Relaxed structures from a DFT study of the fcc Cu(111) / 3 atomic planes of Ta-terminated rock-salt TaN(111) / hcp Ru(0001) junction

They can include metastable forms and reference structures, such as a clean host or a free molecule. Learned potentials proposed many of the starting structures, and made any amorphous part.

The stack (Cu63N9Ru60Ta18), relaxed in r2SCAN under constraints:
150
Lattice="9.2423 0 0 -4.6212 8.0041 0 0 0 37" pbc="T T F"
Cu 5.332 0.205 6.5
Cu 2.844 0.821 6.5
Cu 0.355 1.437 6.5
Cu 7.109 2.052 6.5
Cu 4.621 2.668 6.5
Cu 2.133 3.284 6.5
Cu -0.355 3.899 6.5
Cu 6.399 4.515 6.5
Cu 3.91 5.131 6.5
Cu 1.422 5.747 6.5
Cu -1.066 6.362 6.5
Cu -3.555 6.978 6.5
Cu 3.199 7.594 6.5
Cu 1.422 0.41 8.544
Cu 8.176 1.026 8.544
Cu 5.688 1.642 8.544
Cu 3.199 2.258 8.544
Cu 0.711 2.873 8.544
Cu -1.777 3.489 8.544
Cu 4.977 4.105 8.544
Cu 2.488 4.72 8.544
Cu 0 5.336 8.544
Cu -2.488 5.952 8.544
Cu 4.266 6.567 8.544
Cu 1.777 7.183 8.544
Cu -0.711 7.799 8.544
Cu 6.735 0.611 10.596
Cu 4.238 1.216 10.575
Cu 1.77 1.846 10.585
Cu -0.72 2.452 10.585
Cu 6.036 3.064 10.554
Cu 3.542 3.694 10.555
Cu 1.069 4.315 10.596
Cu -1.408 4.905 10.575
Cu 5.335 5.537 10.555
Cu 2.842 6.174 10.574
Cu 0.35 6.767 10.578
Cu -2.133 7.369 10.597
Cu 4.622 7.995 10.586
Cu 5.258 0.22 12.633
Cu 0.348 1.432 12.629
Cu 7.06 2.08 12.641
Cu 4.6 2.677 12.562
Cu 2.171 3.302 12.643
Cu 6.389 4.493 12.561
Cu 3.918 5.133 12.563
Cu 1.462 5.793 12.632
Cu -1.054 6.291 12.634
Cu -3.567 6.919 12.645
Cu 2.779 0.788 12.661
Cu -0.31 3.861 12.661
Cu 3.194 7.654 12.661
Cu 4.113 1.499 14.638
Cu 4.974 4.103 14.574
Cu -1.588 4.67 14.637
Cu 3.144 6.151 14.639
Cu 6.581 0.663 14.686
Cu 1.697 2.023 14.693
Cu -0.826 2.318 14.692
Cu 1.175 4.441 14.688
Cu 0.355 6.779 14.712
Cu -2.083 7.226 14.687
Cu -4.437 7.984 14.692
Ta 6.486 3.194 16.597
Ta 3.43 3.253 16.595
Ta 5.009 5.87 16.594
Ta 4.969 0.52 16.83
Ta 8.053 0.525 16.82
Ta 1.916 0.559 16.824
Ta 0.335 3.229 16.824
Ta -1.157 5.894 16.83
Ta 1.873 5.904 16.833
N 6.498 1.49 17.934
N 1.949 4.095 17.933
N -2.764 6.732 17.932
N 3.452 1.502 18.028
N -1.251 4.089 18.027
N 4.974 4.107 17.988
N 3.482 6.728 18.028
N 0.352 1.437 18.076
N 0.353 6.774 18.155
Ta -1.24 2.313 19.308
Ta 5.018 2.31 19.29
Ta 1.907 2.381 19.306
Ta 0.39 4.943 19.318
Ta -2.734 5.042 19.29
Ta 3.397 4.967 19.292
Ta -4.228 7.624 19.307
Ta -1.25 7.658 19.318
Ta 1.919 7.722 19.317
Ru 4.324 0.148 21.538
Ru 8.733 0.183 21.531
Ru 1.875 1.318 21.531
Ru 6.516 1.438 21.542
Ru -0.298 2.816 21.529
Ru 4.106 2.857 21.52
Ru 6.494 3.979 21.521
Ru 1.897 4.106 21.542
Ru -0.51 5.519 21.54
Ru 4.331 5.486 21.519
Ru 1.876 6.653 21.539
Ru -2.724 6.772 21.542
Ru 2.697 0.093 23.715
Ru 7.265 0.085 23.715
Ru 0.358 1.438 23.7
Ru 4.975 1.471 23.715
Ru 2.643 2.753 23.709
Ru 7.319 2.761 23.708
Ru 0.353 4.137 23.716
Ru 4.979 4.106 23.692
Ru -1.979 5.421 23.714
Ru 2.698 5.428 23.714
Ru 0.358 6.774 23.699
Ru 4.974 6.806 23.709
Ru 4.214 0.109 25.848
Ru 8.82 0.109 25.848
Ru 1.896 1.431 25.847
Ru 6.517 1.438 25.835
Ru -0.408 2.776 25.848
Ru 4.2 2.777 25.847
Ru 1.896 4.106 25.834
Ru 6.516 4.099 25.847
Ru -0.423 5.445 25.849
Ru 4.214 5.444 25.847
Ru -2.726 6.774 25.835
Ru 1.896 6.766 25.848
Ru 2.663 0.105 27.982
Ru 7.284 0.105 27.982
Ru 0.352 1.439 27.982
Ru 4.974 1.439 27.982
Ru 2.663 2.773 27.982
Ru 7.284 2.773 27.982
Ru 0.352 4.107 27.982
Ru 4.974 4.107 27.982
Ru -1.958 5.441 27.982
Ru 2.663 5.441 27.982
Ru 0.352 6.775 27.982
Ru 4.974 6.775 27.982
Ru 4.203 0.105 30.129
Ru 8.825 0.105 30.129
Ru 1.893 1.439 30.129
Ru 6.514 1.439 30.129
Ru -0.418 2.773 30.129
Ru 4.203 2.773 30.129
Ru 1.893 4.107 30.129
Ru 6.514 4.107 30.129
Ru -0.418 5.441 30.129
Ru 4.203 5.441 30.129
Ru -2.728 6.775 30.129
Ru 1.893 6.775 30.129

One of the parted halves (Cu65), relaxed in r2SCAN with the first 26 atoms held:
65
Lattice="9.2423 0 0 -4.6212 8.0041 0 0 0 37" pbc="T T F"
Cu 5.332 0.205 6.5
Cu 2.844 0.821 6.5
Cu 0.355 1.437 6.5
Cu 7.109 2.052 6.5
Cu 4.621 2.668 6.5
Cu 2.133 3.284 6.5
Cu -0.355 3.899 6.5
Cu 6.399 4.515 6.5
Cu 3.91 5.131 6.5
Cu 1.422 5.747 6.5
Cu -1.066 6.362 6.5
Cu -3.555 6.978 6.5
Cu 3.199 7.594 6.5
Cu 1.422 0.41 8.544
Cu 8.176 1.026 8.544
Cu 5.688 1.642 8.544
Cu 3.199 2.258 8.544
Cu 0.711 2.873 8.544
Cu -1.777 3.489 8.544
Cu 4.977 4.105 8.544
Cu 2.488 4.72 8.544
Cu 0 5.336 8.544
Cu -2.488 5.952 8.544
Cu 4.266 6.567 8.544
Cu 1.777 7.183 8.544
Cu -0.711 7.799 8.544
Cu 9.239 0.002 10.583
Cu 6.752 0.618 10.582
Cu 4.264 1.234 10.582
Cu 1.775 1.849 10.581
Cu -0.713 2.465 10.582
Cu 6.041 3.081 10.583
Cu 3.551 3.697 10.582
Cu 1.063 4.312 10.582
Cu -1.425 4.929 10.582
Cu 5.329 5.544 10.583
Cu 2.841 6.159 10.583
Cu 0.353 6.775 10.582
Cu -2.136 7.391 10.582
Cu 5.329 0.211 12.621
Cu 2.84 0.825 12.619
Cu 0.352 1.442 12.62
Cu 7.106 2.056 12.621
Cu 4.616 2.673 12.62
Cu 2.128 3.288 12.621
Cu -0.361 3.905 12.62
Cu 6.395 4.52 12.62
Cu 3.907 5.135 12.621
Cu 1.417 5.751 12.621
Cu -1.072 6.368 12.621
Cu -3.56 6.984 12.621
Cu 3.194 7.598 12.621
Cu 1.416 0.415 14.638
Cu 8.171 1.03 14.639
Cu 5.682 1.647 14.639
Cu 3.195 2.261 14.638
Cu 0.704 2.877 14.638
Cu -1.782 3.493 14.639
Cu 4.972 4.109 14.639
Cu 2.483 4.725 14.638
Cu -0.006 5.341 14.639
Cu -2.493 5.956 14.638
Cu 4.26 6.572 14.639
Cu 1.771 7.187 14.639
Cu -0.716 7.804 14.639

One of the parted halves (N9Ru60Ta18), relaxed in r2SCAN with the first 24 atoms held:
87
Lattice="9.2423 0 0 -4.6212 8.0041 0 0 0 37" pbc="T T F"
Ru -0.122 1.323 28.134
Ru 4.499 1.323 28.134
Ru 2.188 2.657 28.134
Ru 6.809 2.657 28.134
Ru -0.122 3.991 28.134
Ru 4.499 3.991 28.134
Ru -2.433 5.325 28.134
Ru 2.188 5.325 28.134
Ru -0.122 6.659 28.134
Ru 4.499 6.659 28.134
Ru -2.433 7.993 28.134
Ru 2.188 7.993 28.134
Ru 1.418 1.323 30.281
Ru 6.039 1.323 30.281
Ru -0.893 2.657 30.281
Ru 3.728 2.657 30.281
Ru 1.418 3.991 30.281
Ru 6.039 3.991 30.281
Ru -0.893 5.325 30.281
Ru 3.728 5.325 30.281
Ru -3.203 6.659 30.281
Ru 1.418 6.659 30.281
Ru -0.893 7.993 30.281
Ru 3.728 7.993 30.281
Ta 1.409 0.441 16.946
Ta 4.483 0.418 16.945
Ta 7.586 0.423 16.945
Ta -0.137 3.086 16.944
Ta 2.965 3.09 16.946
Ta 6.031 3.109 16.946
Ta -1.656 5.759 16.945
Ta 1.409 5.776 16.946
Ta 4.484 5.754 16.945
N 6.034 1.315 18.1
N 1.412 3.983 18.101
N -3.21 6.652 18.1
N -0.129 1.316 18.236
N 2.952 1.315 18.206
N -1.669 3.984 18.207
N 4.493 3.985 18.237
N -0.129 6.652 18.236
N 2.953 6.653 18.208
Ta 4.536 2.169 19.455
Ta 7.522 2.187 19.457
Ta 1.421 2.261 19.455
Ta -0.085 4.837 19.456
Ta 2.9 4.856 19.456
Ta 6.042 4.931 19.455
Ta -1.721 7.523 19.457
Ta 4.537 7.505 19.457
Ta 1.421 7.598 19.454
Ru 3.852 0.031 21.685
Ru 8.25 0.07 21.688
Ru 1.397 1.193 21.689
Ru 6.04 1.32 21.696
Ru -0.768 2.7 21.685
Ru 3.629 2.738 21.687
Ru 6.018 3.861 21.689
Ru 1.419 3.989 21.697
Ru -0.991 5.405 21.688
Ru 3.852 5.367 21.685
Ru 1.397 6.53 21.688
Ru -3.202 6.657 21.698
Ru -0.119 1.321 23.846
Ru 4.502 3.989 23.846
Ru -0.119 6.657 23.846
Ru 4.497 1.355 23.863
Ru 2.165 2.635 23.862
Ru 6.845 2.642 23.862
Ru -0.124 4.023 23.862
Ru -2.456 5.303 23.862
Ru 2.224 5.31 23.861
Ru 4.497 6.691 23.862
Ru -2.397 7.979 23.862
Ru 2.165 7.971 23.862
Ru 1.419 1.314 25.999
Ru 6.041 1.322 25.986
Ru -0.882 2.66 25.999
Ru 3.723 2.661 25.999
Ru 1.42 3.99 25.985
Ru 6.041 3.982 25.998
Ru -0.898 5.33 25.999
Ru 3.739 5.328 26
Ru 1.419 6.65 25.999
Ru -3.201 6.658 25.985
Ru -0.882 7.996 26
Ru 3.723 7.997 25.999

One of the parted halves (Cu65N9Ta18), relaxed in r2SCAN with the first 26 atoms held:
92
Lattice="9.2423 0 0 -4.6212 8.0041 0 0 0 37" pbc="T T F"
Cu 5.332 0.205 6.5
Cu 2.844 0.821 6.5
Cu 0.355 1.437 6.5
Cu 7.109 2.052 6.5
Cu 4.621 2.668 6.5
Cu 2.133 3.284 6.5
Cu -0.355 3.899 6.5
Cu 6.399 4.515 6.5
Cu 3.91 5.131 6.5
Cu 1.422 5.747 6.5
Cu -1.066 6.362 6.5
Cu -3.555 6.978 6.5
Cu 3.199 7.594 6.5
Cu 1.422 0.41 8.544
Cu 8.176 1.026 8.544
Cu 5.688 1.642 8.544
Cu 3.199 2.258 8.544
Cu 0.711 2.873 8.544
Cu -1.777 3.489 8.544
Cu 4.977 4.105 8.544
Cu 2.488 4.72 8.544
Cu 0 5.336 8.544
Cu -2.488 5.952 8.544
Cu 4.266 6.567 8.544
Cu 1.777 7.183 8.544
Cu -0.711 7.799 8.544
Cu 6.727 0.61 10.595
Cu 4.284 1.228 10.56
Cu 1.791 1.859 10.553
Cu -0.729 2.472 10.56
Cu 6.039 3.07 10.564
Cu 3.564 3.706 10.595
Cu 1.071 4.306 10.624
Cu -1.416 4.895 10.595
Cu 5.319 5.511 10.559
Cu 2.832 6.155 10.624
Cu 0.35 6.755 10.624
Cu -2.127 7.355 10.553
Cu 4.591 8.001 10.552
Cu 2.882 0.776 12.507
Cu 0.361 1.485 12.507
Cu -3.614 6.948 12.503
Cu 7.105 2.087 12.619
Cu 4.653 2.637 12.619
Cu 6.357 4.485 12.618
Cu 5.259 0.178 12.705
Cu 2.244 3.292 12.655
Cu -0.311 3.841 12.702
Cu 3.924 5.19 12.704
Cu 1.418 5.738 12.717
Cu -1.114 6.246 12.655
Cu 3.122 7.678 12.656
Cu 1.415 0.394 14.325
Cu 8.392 1.45 14.694
Cu 5.895 1.587 14.741
Cu 3.459 1.831 14.695
Cu -1.855 3.684 14.739
Cu 4.827 3.928 14.741
Cu -2.984 5.915 14.692
Cu 1.184 2.82 14.769
Cu 2.612 4.858 14.822
Cu 0.065 5.13 14.823
Cu 4.05 6.985 14.773
Cu 1.574 7.205 14.823
Cu -0.984 7.388 14.773
Ta 1.419 0.399 16.789
Ta 4.533 0.442 16.934
Ta 7.545 0.383 16.923
Ta -0.178 3.073 16.929
Ta 2.964 3.104 16.921
Ta 6.041 3.065 16.929
Ta -1.634 5.709 16.92
Ta 4.521 5.679 16.931
Ta 1.417 5.735 17.019
N -0.096 1.264 18.078
N 2.923 1.276 18.079
N 1.397 3.91 18.126
N 3.009 6.625 18.127
N -3.195 6.657 18.075
N -0.153 6.661 18.127
N 6.058 1.322 18.18
N 4.52 3.921 18.18
N -1.7 3.953 18.181
Ta 1.417 2.161 19.328
Ta 4.47 2.161 19.348
Ta 7.606 2.16 19.35
Ta -0.117 4.848 19.337
Ta 2.951 4.845 19.337
Ta 6.04 4.875 19.35
Ta -1.677 7.518 19.327
Ta 1.419 7.505 19.334
Ta 4.512 7.519 19.326

One of the parted halves (Ru60), relaxed in r2SCAN with the first 24 atoms held:
60
Lattice="9.2423 0 0 -4.6212 8.0041 0 0 0 37" pbc="T T F"
Ru -0.122 1.323 28.134
Ru 4.499 1.323 28.134
Ru 2.188 2.657 28.134
Ru 6.809 2.657 28.134
Ru -0.122 3.991 28.134
Ru 4.499 3.991 28.134
Ru -2.433 5.325 28.134
Ru 2.188 5.325 28.134
Ru -0.122 6.659 28.134
Ru 4.499 6.659 28.134
Ru -2.433 7.993 28.134
Ru 2.188 7.993 28.134
Ru 1.418 1.323 30.281
Ru 6.039 1.323 30.281
Ru -0.893 2.657 30.281
Ru 3.728 2.657 30.281
Ru 1.418 3.991 30.281
Ru 6.039 3.991 30.281
Ru -0.893 5.325 30.281
Ru 3.728 5.325 30.281
Ru -3.203 6.659 30.281
Ru 1.418 6.659 30.281
Ru -0.893 7.993 30.281
Ru 3.728 7.993 30.281
Ru 1.421 1.322 21.755
Ru 6.041 1.323 21.755
Ru -0.89 2.657 21.756
Ru 3.731 2.657 21.756
Ru 1.42 3.992 21.756
Ru 6.041 3.99 21.755
Ru -0.89 5.324 21.755
Ru 3.731 5.325 21.756
Ru -3.201 6.659 21.756
Ru 1.42 6.658 21.755
Ru -0.889 7.993 21.756
Ru 3.732 7.992 21.755
Ru -0.121 1.323 23.827
Ru 4.5 1.323 23.827
Ru 2.189 2.657 23.828
Ru 6.81 2.657 23.828
Ru -0.122 3.991 23.827
Ru 4.5 3.991 23.828
Ru -2.432 5.324 23.828
Ru 2.189 5.325 23.828
Ru -0.122 6.659 23.827
Ru 4.5 6.659 23.827
Ru -2.432 7.993 23.827
Ru 2.189 7.993 23.828
Ru 1.424 1.323 25.989
Ru 6.045 1.323 25.989
Ru -0.887 2.657 25.989
Ru 3.734 2.657 25.989
Ru 1.424 3.991 25.989
Ru 6.045 3.991 25.989
Ru -0.887 5.325 25.989
Ru 3.734 5.325 25.989
Ru -3.197 6.659 25.989
Ru 1.424 6.659 25.989
Ru -0.887 7.993 25.989
Ru 3.734 7.993 25.989
